Relaxed surfaces of Ta4Al2C (Fd-3m)

Miller indices refer to the conventional cell with roughly a = 11.9 Å. A slab's termination, or an adsorbate's site, needn't be the most stable one. Unless it was free, the lattice is the bulk crystal's, which may come from another functional.

A (111) slab (16 Al, 8 C and 32 Ta atoms), relaxed in r2SCAN with the first 21 atoms held:
56
Lattice="8.4202 0 0 -4.2101 7.2921 0 0 0 27.1616" pbc="T T F"
Ta 0 0 11.354
Ta 4.21 0 11.354
Ta -2.105 3.646 11.354
C 2.105 3.646 11.354
Al 6.315 1.215 12.364
Ta 0.481 2.708 12.606
Ta 3.729 2.708 12.606
Ta 2.105 5.521 12.606
Al 2.105 0.547 12.837
Al -0.579 5.196 12.837
Al 4.789 5.196 12.837
Ta 4.691 0.278 14.325
Ta 7.939 0.278 14.325
Ta 6.315 3.09 14.325
C 0 2.431 14.792
C 4.21 2.431 14.792
Ta -2.105 6.077 14.792
C 2.105 6.077 14.792
Ta 2.105 1.771 15.258
Ta 0.481 4.584 15.258
Ta 3.729 4.584 15.258
Ta 6.315 1.215 7.456
Ta 0.633 2.796 7.608
Ta 3.578 2.796 7.608
Ta 2.105 5.346 7.608
C 2.105 1.196 7.873
C -0.017 4.871 7.873
C 4.227 4.871 7.873
Ta -2.105 4.093 8.376
Ta -3.823 7.069 8.376
Ta -0.387 7.069 8.376
Al -0.696 2.029 9.735
Al 4.906 2.029 9.735
Al 2.105 6.881 9.735
Ta 2.105 1.773 10.135
Ta 0.483 4.583 10.135
Ta 3.727 4.583 10.135
Al -2.105 6.077 10.239
Al -2.105 4.407 16.833
Al -3.551 6.912 16.833
Al -0.659 6.912 16.833
Ta -0.496 2.145 16.949
Ta 4.706 2.145 16.949
Ta 2.105 6.649 16.949
Al 2.105 3.646 17.181
C 6.315 1.215 18.208
Ta 2.105 1.335 18.442
Ta 0.103 4.802 18.442
Ta 4.107 4.802 18.442
Ta 4.699 0.282 19.275
Ta 7.931 0.282 19.275
Ta 6.315 3.081 19.275
Al -2.105 6.077 19.428
Al 0.521 2.732 20.066
Al 3.689 2.732 20.066
Al 2.105 5.475 20.066

A (111) slab with H added as an adsorbate (16 Al, 8 C, 1 H and 32 Ta atoms), relaxed in r2SCAN with the first 39 atoms held:
57
Lattice="8.4202 0 0 -4.2101 7.2921 0 0 0 27.1616" pbc="T T F"
Al 0.521 2.732 5.845
Al 3.689 2.732 5.845
Al 2.105 5.475 5.845
Al -2.105 6.077 6.484
Ta 4.699 0.282 6.637
Ta 7.931 0.282 6.637
Ta 6.315 3.081 6.637
Ta 2.105 1.335 7.469
Ta 0.103 4.802 7.469
Ta 4.107 4.802 7.469
C 6.315 1.215 7.704
Al 2.105 3.646 8.73
Ta -0.496 2.145 8.963
Ta 4.706 2.145 8.963
Ta 2.105 6.649 8.963
Al -2.105 4.407 9.078
Al -3.551 6.912 9.078
Al -0.659 6.912 9.078
Ta 2.105 1.771 10.654
Ta 0.481 4.584 10.654
Ta 3.729 4.584 10.654
C 0 2.431 11.12
C 4.21 2.431 11.12
Ta -2.105 6.077 11.12
C 2.105 6.077 11.12
Ta 4.691 0.278 11.587
Ta 7.939 0.278 11.587
Ta 6.315 3.09 11.587
Al 2.105 0.547 13.075
Al -0.579 5.196 13.075
Al 4.789 5.196 13.075
Ta 0.481 2.708 13.305
Ta 3.729 2.708 13.305
Ta 2.105 5.521 13.305
Al 6.315 1.215 13.548
Ta 0 0 14.558
Ta 4.21 0 14.558
Ta -2.105 3.646 14.558
C 2.105 3.646 14.558
Al -2.1 6.079 15.635
Ta 2.11 1.766 15.772
Ta 0.479 4.59 15.772
Ta 3.728 4.583 15.778
Al -0.681 2.037 16.177
Al 4.924 2.016 16.197
Al 2.103 6.902 16.197
Ta -2.108 4.131 17.514
Ta -3.792 7.047 17.514
Ta -0.424 7.048 17.529
C 2.101 1.21 18.028
C -0.008 4.861 18.028
C 4.232 4.874 18.024
Ta 3.569 2.8 18.302
Ta 2.104 5.337 18.302
Ta 0.589 2.771 18.359
Ta 6.406 1.268 18.492
H -0.668 2.049 19.658

A (111) slab with H added as an adsorbate (16 Al, 8 C, 1 H and 32 Ta atoms), relaxed in r2SCAN with the first 39 atoms held:
57
Lattice="8.4202 0 0 -4.2101 7.2921 0 0 0 27.1616" pbc="T T F"
Al 0.521 2.732 5.845
Al 3.689 2.732 5.845
Al 2.105 5.475 5.845
Al -2.105 6.077 6.484
Ta 4.699 0.282 6.637
Ta 7.931 0.282 6.637
Ta 6.315 3.081 6.637
Ta 2.105 1.335 7.469
Ta 0.103 4.802 7.469
Ta 4.107 4.802 7.469
C 6.315 1.215 7.704
Al 2.105 3.646 8.73
Ta -0.496 2.145 8.963
Ta 4.706 2.145 8.963
Ta 2.105 6.649 8.963
Al -2.105 4.407 9.078
Al -3.551 6.912 9.078
Al -0.659 6.912 9.078
Ta 2.105 1.771 10.654
Ta 0.481 4.584 10.654
Ta 3.729 4.584 10.654
C 0 2.431 11.12
C 4.21 2.431 11.12
Ta -2.105 6.077 11.12
C 2.105 6.077 11.12
Ta 4.691 0.278 11.587
Ta 7.939 0.278 11.587
Ta 6.315 3.09 11.587
Al 2.105 0.547 13.075
Al -0.579 5.196 13.075
Al 4.789 5.196 13.075
Ta 0.481 2.708 13.305
Ta 3.729 2.708 13.305
Ta 2.105 5.521 13.305
Al 6.315 1.215 13.548
Ta 0 0 14.558
Ta 4.21 0 14.558
Ta -2.105 3.646 14.558
C 2.105 3.646 14.558
Al -2.105 6.076 15.672
Ta 2.106 1.775 15.777
Ta 0.485 4.581 15.777
Ta 3.726 4.581 15.777
Al -0.695 2.028 16.173
Al 4.909 2.027 16.173
Al 2.106 6.881 16.173
Ta -2.1 4.084 17.537
Ta -3.827 7.074 17.535
Ta -0.38 7.07 17.536
C 2.108 1.189 18.027
C -0.018 4.873 18.027
C 4.237 4.874 18.026
Ta 0.63 2.791 18.313
Ta 3.588 2.791 18.312
Ta 2.109 5.354 18.312
Ta 6.317 1.213 18.444
H 2.111 3.647 19.411

A (111) slab with H added as an adsorbate (16 Al, 8 C, 1 H and 32 Ta atoms), relaxed in r2SCAN with the first 38 atoms held:
57
Lattice="8.4202 0 0 -4.2101 7.2921 0 0 0 27.1616" pbc="T T F"
Ta 6.315 1.215 6.206
Ta 0.633 2.796 6.358
Ta 3.578 2.796 6.358
Ta 2.105 5.346 6.358
C 2.105 1.196 6.623
C -0.017 4.871 6.623
C 4.227 4.871 6.623
Ta -2.105 4.093 7.126
Ta -3.823 7.069 7.126
Ta -0.387 7.069 7.126
Al -0.696 2.029 8.485
Al 4.906 2.029 8.485
Al 2.105 6.881 8.485
Ta 2.105 1.773 8.885
Ta 0.483 4.583 8.885
Ta 3.727 4.583 8.885
Al -2.105 6.077 8.989
Ta 0 0 10.104
Ta 4.21 0 10.104
Ta -2.105 3.646 10.104
C 2.105 3.646 10.104
Al 6.315 1.215 11.114
Ta 0.481 2.708 11.356
Ta 3.729 2.708 11.356
Ta 2.105 5.521 11.356
Al 2.105 0.547 11.587
Al -0.579 5.196 11.587
Al 4.789 5.196 11.587
Ta 4.691 0.278 13.075
Ta 7.939 0.278 13.075
Ta 6.315 3.09 13.075
C 0 2.431 13.542
C 4.21 2.431 13.542
Ta -2.105 6.077 13.542
C 2.105 6.077 13.542
Ta 2.105 1.771 14.008
Ta 0.481 4.584 14.008
Ta 3.729 4.584 14.008
Al -2.105 4.291 15.456
Al -3.651 6.969 15.456
Al -0.559 6.969 15.456
Ta -0.493 2.146 15.666
Ta 4.703 2.146 15.666
Ta 2.105 6.646 15.666
Al 2.105 3.646 16.164
C 6.315 1.215 16.794
Ta 2.104 0.958 17.16
Ta -0.223 4.99 17.16
Ta 4.433 4.99 17.16
Ta 4.792 0.336 18.045
Ta 7.838 0.336 18.045
Ta 6.315 2.974 18.045
Al 0.689 2.829 18.419
Al 3.52 2.829 18.419
Al 2.105 5.281 18.418
Al -2.105 6.077 18.783
H 6.315 1.216 19.195

A (111) slab with H added as an adsorbate (16 Al, 8 C, 1 H and 32 Ta atoms), relaxed in r2SCAN with the first 39 atoms held:
57
Lattice="8.4202 0 0 -4.2101 7.2921 0 0 0 27.1616" pbc="T T F"
Al 0.521 2.732 5.845
Al 3.689 2.732 5.845
Al 2.105 5.475 5.845
Al -2.105 6.077 6.484
Ta 4.699 0.282 6.637
Ta 7.931 0.282 6.637
Ta 6.315 3.081 6.637
Ta 2.105 1.335 7.469
Ta 0.103 4.802 7.469
Ta 4.107 4.802 7.469
C 6.315 1.215 7.704
Al 2.105 3.646 8.73
Ta -0.496 2.145 8.963
Ta 4.706 2.145 8.963
Ta 2.105 6.649 8.963
Al -2.105 4.407 9.078
Al -3.551 6.912 9.078
Al -0.659 6.912 9.078
Ta 2.105 1.771 10.654
Ta 0.481 4.584 10.654
Ta 3.729 4.584 10.654
C 0 2.431 11.12
C 4.21 2.431 11.12
Ta -2.105 6.077 11.12
C 2.105 6.077 11.12
Ta 4.691 0.278 11.587
Ta 7.939 0.278 11.587
Ta 6.315 3.09 11.587
Al 2.105 0.547 13.075
Al -0.579 5.196 13.075
Al 4.789 5.196 13.075
Ta 0.481 2.708 13.305
Ta 3.729 2.708 13.305
Ta 2.105 5.521 13.305
Al 6.315 1.215 13.548
Ta 0 0 14.558
Ta 4.21 0 14.558
Ta -2.105 3.646 14.558
C 2.105 3.646 14.558
Al -2.105 6.077 15.652
Ta 2.105 1.769 15.767
Ta 0.48 4.584 15.767
Ta 3.73 4.584 15.767
Al -0.689 2.033 16.182
Al 4.899 2.033 16.182
Al 2.105 6.872 16.182
Ta -2.105 4.106 17.521
Ta -3.811 7.062 17.521
Ta -0.399 7.062 17.521
C 2.105 1.19 18.023
C -0.022 4.874 18.023
C 4.232 4.874 18.023
Ta 0.649 2.805 18.3
Ta 3.561 2.805 18.3
Ta 2.105 5.328 18.3
Ta 6.315 1.215 18.545
H 6.315 1.215 20.343
